Relaxed crystal structures

HgZn3S4 (Pmn21), relaxed in r2SCAN:
{"group": "Pmn2_1", "cell": {"a": 7.788, "b": 6.739, "c": 6.4}, "sites": [["Hg", "2a", 0, 0.1646, 0], ["Zn", "2a", 0, 0.8254, 0.495], ["Zn", "4b", 0.2494, 0.3358, 0.4933], ["S", "2a", 0, 0.1605, 0.3981], ["S", "2a", 0, 0.8086, 0.86], ["S", "4b", 0.2352, 0.657, 0.3584]]}

Zn5Te4S (Imm2), relaxed in r2SCAN:
{"group": "Imm2", "cell": {"a": 4.227, "b": 21.163, "c": 5.941}, "sites": [["Zn", "2a", 0, 0, 0], ["Zn", "4d", 0, 0.2007, 0.051], ["Zn", "4d", 0, 0.4112, 0.0528], ["Te", "4d", 0, 0.0953, 0.2888], ["Te", "4d", 0, 0.3046, 0.291], ["S", "2b", 0, 0.5, 0.2912]]}

Zn5Te4S (I-4), relaxed in r2SCAN:
{"group": "I-4", "cell": {"a": 9.43, "c": 5.964}, "sites": [["S", "2a", 0, 0, 0], ["Te", "8g", 0.3989, 0.2056, 0.0009], ["Zn", "8g", 0.1852, 0.0922, 0.2251], ["Zn", "2c", 0, 0.5, 0.25]]}
